Relaxed structures from a DFT study of interstitial H near the interface of SiO2 on the polar faces of 4H-SiC

They can include metastable forms and reference structures, such as a clean host or a free molecule. Learned potentials proposed many of the starting structures, and made any amorphous part.

A periodic cell (C91H9O63Si120, charge -1), relaxed in HSE06:
283
Lattice="11.0972 0 0 -0.4268 11.089 0 -0.8096 0.6209 25.9901" pbc="T T T"
C 4.051 4.664 0.544
C 1.895 2.399 0.628
Si 0.565 3.719 0.583
C 4.921 1.643 0.661
C 9.906 3.05 0.708
C 6.146 6.875 0.73
C 3.164 7.653 0.677
C 8.258 9.048 0.725
C 10.825 0.151 0.769
C 7.913 1.031 0.79
C 7.01 3.904 0.82
C 1.077 5.501 0.805
C 9.216 6.046 0.797
C 0.164 8.33 0.837
C 5.289 9.831 0.803
C 2.294 10.59 0.764
Si 3.599 2.923 1.236
Si 5.726 5.143 1.33
Si 2.786 5.899 1.3
Si 7.869 7.317 1.338
Si 7.012 10.333 1.314
Si 1.433 0.725 1.368
Si 6.572 2.188 1.395
Si 8.729 4.322 1.409
Si 4.87 8.107 1.36
Si 1.879 8.851 1.37
Si 9.969 9.538 1.394
Si 4.014 11.06 1.373
Si 9.613 1.407 1.496
Si -0.212 6.614 1.478
C 1.457 0.706 3.25
C 3.606 2.92 3.162
C 0.616 3.65 3.244
C 5.726 5.134 3.226
C 2.785 5.877 3.205
C 7.881 7.331 3.232
C 4.879 8.093 3.243
C 7.025 10.328 3.22
C 9.592 1.42 3.333
C 6.576 2.172 3.271
C 8.733 4.373 3.277
C -0.23 6.606 3.324
C 1.898 8.834 3.254
C 9.99 9.552 3.273
C 4.023 11.055 3.253
Si 2.289 4.137 3.801
Si 6.595 8.585 3.844
Si 6.159 0.447 3.875
Si 3.169 1.207 3.851
Si 0.214 1.982 3.879
Si 8.294 2.657 3.897
Si 5.29 3.409 3.855
Si 10.475 4.838 3.868
Si 7.445 5.607 3.862
Si 4.459 6.364 3.869
Si 1.494 7.093 3.872
Si 9.581 7.827 3.899
Si 3.601 9.328 3.877
Si 0.61 10.066 3.878
Si 8.724 10.786 3.903
C 2.347 4.145 5.742
C 6.59 8.581 5.745
C 6.163 0.433 5.766
C 3.178 1.193 5.761
C 0.195 1.914 5.786
C 8.292 2.651 5.78
C 5.306 3.4 5.757
C 10.435 4.874 5.775
C 7.441 5.614 5.756
C 4.462 6.366 5.761
C 1.492 7.094 5.766
C 9.579 7.832 5.783
C 3.605 9.322 5.772
C 0.618 10.053 5.777
C 8.719 10.778 5.785
Si 1.471 0.695 6.394
Si 9.583 1.418 6.379
Si 6.582 2.157 6.377
Si 3.603 2.915 6.386
Si 0.637 3.648 6.359
Si 8.732 4.381 6.37
Si 5.731 5.128 6.369
Si 2.761 5.856 6.384
Si -0.222 6.593 6.368
Si 7.864 7.344 6.366
Si 4.886 8.088 6.38
Si 1.902 8.818 6.39
Si 10.007 9.554 6.396
Si 7.013 10.296 6.395
Si 4.028 11.047 6.391
C 7.86 7.347 8.244
C 1.477 0.687 8.293
C 9.575 1.407 8.258
C 6.578 2.141 8.264
C 3.612 2.899 8.291
C 0.643 3.643 8.255
C 8.729 4.371 8.256
C 5.727 5.125 8.254
C 2.758 5.858 8.287
C -0.214 6.598 8.251
C 4.886 8.083 8.276
C 1.905 8.815 8.284
C 10.01 9.553 8.285
C 7.012 10.295 8.291
C 4.031 11.038 8.291
Si 10.042 3.121 8.844
Si 6.992 3.871 8.836
Si 9.162 6.128 8.823
Si 7.875 0.934 8.912
Si 4.88 1.667 8.938
Si 1.906 2.418 8.919
Si 4.031 4.622 8.916
Si 1.05 5.359 8.905
Si 6.163 6.846 8.889
Si 3.186 7.581 8.915
Si 0.196 8.316 8.898
Si 8.296 9.061 8.9
Si 5.307 9.801 8.922
Si 2.328 10.54 8.913
Si -0.665 11.284 8.904
C 10.053 3.102 10.709
C 6.982 3.856 10.688
C 9.161 6.13 10.673
C 7.878 0.933 10.826
C 1.907 2.42 10.831
C 4.037 4.618 10.826
C 1.051 5.351 10.819
C 6.164 6.84 10.787
C 3.192 7.579 10.823
C 0.193 8.306 10.791
C 8.295 9.055 10.796
C 5.308 9.796 10.828
C 2.325 10.535 10.805
C -0.669 11.285 10.8
C 4.879 1.66 10.87
Si 8.732 4.362 11.087
Si 1.471 0.686 11.406
Si 6.605 2.173 11.447
Si 5.771 5.101 11.384
Si 2.763 5.853 11.448
Si -0.258 6.569 11.39
Si 7.882 7.308 11.382
Si 1.896 8.809 11.414
Si 10.012 9.552 11.39
Si 7.021 10.289 11.434
Si 9.587 1.435 11.45
Si 3.6 2.909 11.497
Si 0.603 3.63 11.453
Si 4.9 8.07 11.46
Si 4.019 11.008 11.477
C 8.74 4.342 12.812
C 1.475 0.682 13.266
C 5.818 5.085 13.266
C -0.285 6.535 13.291
C 7.901 7.272 13.277
C 1.878 8.801 13.291
C 10.015 9.562 13.261
C 7.021 10.282 13.324
C 9.582 1.456 13.433
C 6.621 2.18 13.382
C 0.563 3.629 13.41
C 2.785 5.864 13.356
C 4.919 8.06 13.403
C 4.016 10.985 13.401
C 3.582 2.924 13.463
Si 10.194 4.796 13.839
Si 7.639 5.44 13.785
Si 9.597 7.816 13.835
Si 8.356 2.885 13.87
Si 4.557 6.302 13.915
Si 1.42 7.075 13.887
Si 0.616 10.048 13.878
Si 8.729 10.776 13.928
Si 6.169 0.429 13.955
Si 3.158 1.149 13.965
Si 0.224 1.875 13.994
Si 5.349 3.417 13.955
Si 2.248 4.199 14.032
Si 6.665 8.528 13.953
Si 3.555 9.219 14.029
C 8.72 4.412 15.128
H 1.257 7.146 15.334
O 4.801 6.165 15.545
O 9.543 7.938 15.466
O 0.664 10.206 15.524
O 6.062 0.416 15.571
O 2.945 1.019 15.598
O 5.515 3.63 15.587
O 2.001 4.478 15.65
O 6.994 8.554 15.584
O 3.328 8.943 15.65
O 8.734 10.504 15.559
O 0.426 1.651 15.657
Si 8.49 8.992 16.118
Si 1.521 0.53 16.222
H 8.702 4.451 16.213
Si 5.194 4.917 16.51
Si 6.227 0.71 17.131
H 10.4 1.739 17.075
Si 2.409 5.133 17.078
O 2.44 6.746 17.069
Si 3.076 8.239 17.102
O 7.454 1.736 17.308
O 3.889 4.58 17.398
O 6.28 5.272 17.646
O 4.895 1.415 17.734
O 8.755 8.911 17.686
O 4.531 8.166 17.788
O 6.081 10.368 17.846
O 1.196 11.456 17.825
O 10.018 1.499 17.928
O 2.079 9.076 18.062
O 1.518 4.586 18.308
Si 8.608 2.1 18.375
O 8.705 3.722 18.5
Si 5.582 9.04 18.629
O 8.946 6.426 18.678
Si 8.392 7.935 18.916
Si 1.47 10.287 18.947
O 6.781 8.034 19.029
Si 4.569 2.186 19.123
O 3.014 2.59 19.228
Si 5.89 5.008 19.237
O 5.508 3.45 19.378
Si 8.703 5.022 19.466
Si 1.909 3.689 19.614
H 4.838 5.893 19.726
O 0.09 9.95 19.709
O 8.18 1.376 19.757
O 4.87 9.538 19.974
O 0.554 2.953 20.099
O 7.233 5.194 20.121
O 2.519 10.642 20.148
O 9.061 8.512 20.249
O 4.964 1.142 20.278
O 9.806 4.785 20.611
Si 4.064 10.743 20.662
O 2.462 4.624 20.844
Si 10.092 9.595 20.849
Si -0.48 3.516 21.222
Si 8.682 1.089 21.262
O 9.233 10.884 21.314
O 9.585 2.375 21.666
O 1.039 6.618 21.778
O -0.293 8.887 22.122
O 7.351 0.893 22.18
Si 1.67 5.171 22.163
O 4.52 10.648 22.209
O 0.465 4.098 22.403
Si 0.148 7.496 22.808
Si 5.621 11.509 23.052
O 9.945 6.601 23.213
O 2.524 5.428 23.511
O 5.214 1.572 23.778
O 8.306 4.376 24.006
O 1.103 7.776 24.104
O 9.515 1.992 24.284
O 4.132 3.698 24.28
O 5.04 6.013 24.328
O 3.896 8.202 24.314
O 6.673 8.227 24.345
O 2.214 10.044 24.318
O 6.153 10.631 24.282
O -0.044 11.388 24.335
O 2.68 1.523 24.351
Si 9.411 5.571 24.352
O 8.708 10.352 24.37
Si 3.665 5.169 24.646
Si 4.104 2.188 24.764
Si 2.379 8.52 24.81
O -0.448 4.672 24.884
Si 5.284 7.524 24.862
Si 7.303 9.673 24.867
Si 1.458 11.325 24.912
Si 9.568 11.664 24.901
Si 8.539 3.086 25.004
O 7.245 2.094 25.383
O 8.684 6.634 25.369
H 1.233 2.821 25.547
H 6.224 4.514 25.717
H -0.672 8.884 25.734
H 4.46 10.452 25.7
H 0.328 6.462 25.758

A periodic cell (C91H9O63Si120, charge -1), relaxed in HSE06:
283
Lattice="11.0972 0 0 -0.4268 11.089 0 -0.8096 0.6209 25.9901" pbc="T T T"
C 4.046 4.645 0.538
C 7.949 1.037 0.737
C 4.919 1.636 0.661
C 6.138 6.865 0.72
C 3.15 7.625 0.669
C 8.258 9.034 0.712
C 10.826 0.138 0.767
C 1.874 2.395 0.758
C 7.013 3.893 0.803
C 1.047 5.373 0.826
C 9.193 6.053 0.789
C 0.167 8.306 0.823
C 5.291 9.82 0.796
C 2.299 10.563 0.766
C 9.966 3.059 0.85
Si 3.611 2.903 1.241
Si 0.582 3.628 1.319
Si 5.728 5.128 1.31
Si 2.767 5.868 1.266
Si 7.857 7.315 1.335
Si 4.864 8.093 1.345
Si 7.026 10.342 1.284
Si 1.435 0.679 1.372
Si 6.595 2.173 1.352
Si 8.725 4.316 1.401
Si -0.217 6.585 1.433
Si 1.877 8.829 1.363
Si 9.968 9.522 1.373
Si 4.017 11.047 1.364
Si 9.6 1.385 1.493
C 6.588 2.158 3.249
C 3.615 2.907 3.172
C 0.62 3.632 3.244
C 5.726 5.122 3.215
C 2.779 5.861 3.19
C 7.875 7.324 3.231
C 4.876 8.082 3.233
C 7.027 10.319 3.205
C 4.027 11.044 3.248
C 1.461 0.681 3.26
C 9.596 1.397 3.345
C 8.728 4.374 3.281
C -0.226 6.589 3.3
C 1.899 8.817 3.25
C 9.991 9.536 3.263
Si 5.307 3.394 3.845
Si 2.334 4.135 3.825
Si 6.593 8.581 3.833
Si 6.166 0.437 3.861
Si 3.176 1.188 3.853
Si 0.204 1.92 3.903
Si 8.297 2.643 3.888
Si 10.445 4.856 3.883
Si 7.438 5.604 3.858
Si 4.46 6.354 3.853
Si 1.494 7.082 3.863
Si 9.58 7.815 3.883
Si 3.603 9.317 3.87
Si 0.609 10.042 3.878
Si 8.721 10.767 3.898
C 2.343 4.133 5.742
C 6.59 8.573 5.739
C 6.166 0.425 5.759
C 3.182 1.181 5.761
C 0.201 1.91 5.79
C 8.293 2.642 5.775
C 5.31 3.39 5.751
C 10.443 4.858 5.772
C 7.441 5.607 5.755
C 4.46 6.355 5.751
C 1.492 7.084 5.759
C 9.582 7.818 5.773
C 3.606 9.312 5.767
C 0.618 10.041 5.778
C 8.721 10.763 5.785
Si 1.478 0.681 6.396
Si 9.579 1.406 6.376
Si 6.584 2.146 6.373
Si 3.611 2.901 6.384
Si 0.639 3.638 6.376
Si 8.728 4.37 6.367
Si 5.732 5.119 6.365
Si 2.763 5.852 6.382
Si -0.219 6.587 6.366
Si 7.864 7.337 6.36
Si 4.887 8.078 6.374
Si 1.905 8.809 6.388
Si 10.007 9.541 6.395
Si 7.014 10.286 6.391
Si 4.034 11.036 6.387
C 5.728 5.119 8.25
C -0.212 6.591 8.247
C 7.862 7.342 8.239
C 1.479 0.68 8.291
C 9.578 1.4 8.255
C 6.581 2.134 8.261
C 3.614 2.893 8.287
C 0.645 3.637 8.259
C 8.732 4.365 8.251
C 2.76 5.85 8.284
C 4.888 8.075 8.271
C 1.907 8.807 8.281
C 10.012 9.544 8.283
C 7.014 10.289 8.288
C 4.034 11.03 8.288
Si 10.041 3.113 8.844
Si 6.994 3.865 8.833
Si 9.163 6.123 8.82
Si 7.876 0.927 8.91
Si 4.883 1.66 8.936
Si 1.91 2.41 8.921
Si 4.034 4.616 8.915
Si 1.053 5.354 8.906
Si 6.165 6.84 8.886
Si 3.189 7.575 8.913
Si 0.198 8.309 8.897
Si 8.297 9.055 8.898
Si 5.309 9.794 8.919
Si 2.331 10.533 8.912
Si -0.664 11.275 8.903
C 10.055 3.099 10.707
C 6.985 3.853 10.684
C 9.164 6.127 10.67
C 7.88 0.929 10.823
C 1.91 2.416 10.829
C 4.04 4.614 10.823
C 1.054 5.348 10.818
C 6.167 6.837 10.784
C 3.194 7.575 10.82
C 0.196 8.302 10.789
C 8.297 9.052 10.794
C 5.31 9.792 10.825
C 2.328 10.532 10.803
C -0.666 11.281 10.797
C 4.882 1.657 10.867
Si 8.735 4.36 11.086
Si 1.473 0.682 11.405
Si 9.589 1.431 11.45
Si 6.608 2.17 11.446
Si 5.774 5.098 11.382
Si 2.767 5.85 11.447
Si -0.256 6.567 11.39
Si 7.884 7.305 11.38
Si 1.899 8.806 11.414
Si 10.015 9.549 11.389
Si 7.022 10.286 11.434
Si 3.603 2.906 11.497
Si 0.605 3.627 11.452
Si 4.902 8.068 11.458
Si 4.022 11.005 11.477
C 8.743 4.341 12.81
C 1.477 0.681 13.264
C 5.821 5.085 13.262
C -0.282 6.534 13.29
C 7.903 7.272 13.276
C 1.881 8.8 13.291
C 10.018 9.561 13.259
C 7.023 10.283 13.322
C 9.585 1.456 13.429
C 6.624 2.181 13.38
C 0.566 3.629 13.407
C 2.788 5.864 13.352
C 4.922 8.061 13.4
C 4.02 10.985 13.401
C 3.585 2.924 13.461
Si 10.197 4.795 13.838
Si 7.641 5.439 13.784
Si 9.599 7.816 13.836
Si 8.359 2.885 13.869
Si 4.56 6.303 13.913
Si 1.423 7.074 13.887
Si 0.619 10.048 13.879
Si 8.731 10.776 13.926
Si 6.172 0.431 13.958
Si 3.161 1.149 13.964
Si 0.227 1.875 13.992
Si 5.353 3.419 13.955
Si 2.251 4.2 14.031
Si 6.667 8.529 13.952
Si 3.559 9.22 14.031
C 8.723 4.411 15.126
H 1.261 7.145 15.334
O 4.809 6.172 15.54
O 9.544 7.94 15.466
O 0.667 10.21 15.524
O 6.069 0.427 15.573
O 2.947 1.022 15.595
O 5.521 3.638 15.585
O 2.005 4.489 15.646
O 6.996 8.558 15.582
O 8.738 10.507 15.556
O 0.429 1.655 15.653
O 3.334 8.952 15.652
Si 8.491 8.996 16.119
Si 1.523 0.535 16.223
H 8.705 4.449 16.212
Si 5.201 4.926 16.509
Si 6.226 0.733 17.135
H 10.401 1.758 17.091
Si 2.414 5.149 17.074
O 2.453 6.762 17.064
Si 3.08 8.257 17.11
O 7.454 1.759 17.309
O 3.893 4.59 17.391
O 6.286 5.29 17.642
O 4.892 1.448 17.723
O 8.755 8.924 17.684
O 4.529 8.195 17.806
O 1.201 11.471 17.825
O 10.012 1.509 17.937
O 6.074 10.394 17.857
O 2.075 9.091 18.063
O 1.518 4.606 18.298
Si 8.605 2.12 18.385
O 8.714 3.742 18.507
O 8.951 6.449 18.685
Si 5.583 9.067 18.65
Si 8.395 7.957 18.924
O 6.784 8.058 19.036
Si 1.474 10.306 18.953
Si 4.571 2.215 19.117
O 3.019 2.625 19.236
Si 5.9 5.031 19.237
O 5.516 3.474 19.371
Si 8.713 5.044 19.475
Si 1.909 3.725 19.616
H 4.847 5.918 19.719
O 0.094 9.976 19.713
O 8.166 1.398 19.762
O 4.884 9.565 20.003
O 0.557 2.981 20.094
O 7.241 5.216 20.123
O 2.529 10.664 20.146
O 4.973 1.168 20.264
O 9.063 8.544 20.251
O 9.817 4.813 20.62
Si 4.07 10.778 20.674
O 2.454 4.685 20.83
Si 10.092 9.629 20.854
Si -0.47 3.539 21.229
Si 8.676 1.12 21.27
O 9.234 10.921 21.309
O 9.575 2.412 21.654
O 0.978 6.636 21.794
O -0.298 8.927 22.129
O 7.352 0.915 22.192
Si 1.659 5.209 22.16
O 4.506 10.717 22.226
O 0.494 4.1 22.399
Si 0.082 7.518 22.819
Si 5.63 11.55 23.079
O 9.834 6.678 23.187
O 2.515 5.484 23.504
O 5.25 1.608 23.843
O 7.995 4.477 24.118
O 1.04 7.769 24.125
O 9.668 2.052 24.258
O 4.045 3.687 24.252
Si 9.19 5.636 24.273
O 5.036 5.993 24.329
O 3.862 8.161 24.306
O 6.644 8.235 24.323
O 2.216 10.021 24.318
O 6.129 10.628 24.288
O 2.668 1.498 24.361
O 8.679 10.388 24.354
O -0.055 11.317 24.354
Si 3.649 5.17 24.633
O -0.859 4.492 24.686
Si 4.079 2.189 24.769
Si 5.27 7.513 24.847
Si 2.347 8.491 24.8
Si 9.984 0.606 24.886
Si 7.293 9.677 24.852
Si 1.448 11.296 24.91
Si 8.877 3.307 24.998
O 7.515 2.084 25.393
O 8.667 6.749 25.367
H 0.991 3.021 25.653
H 6.273 4.497 25.699
H 0.228 6.007 25.727
H -0.66 8.877 25.72
H 4.452 10.443 25.693
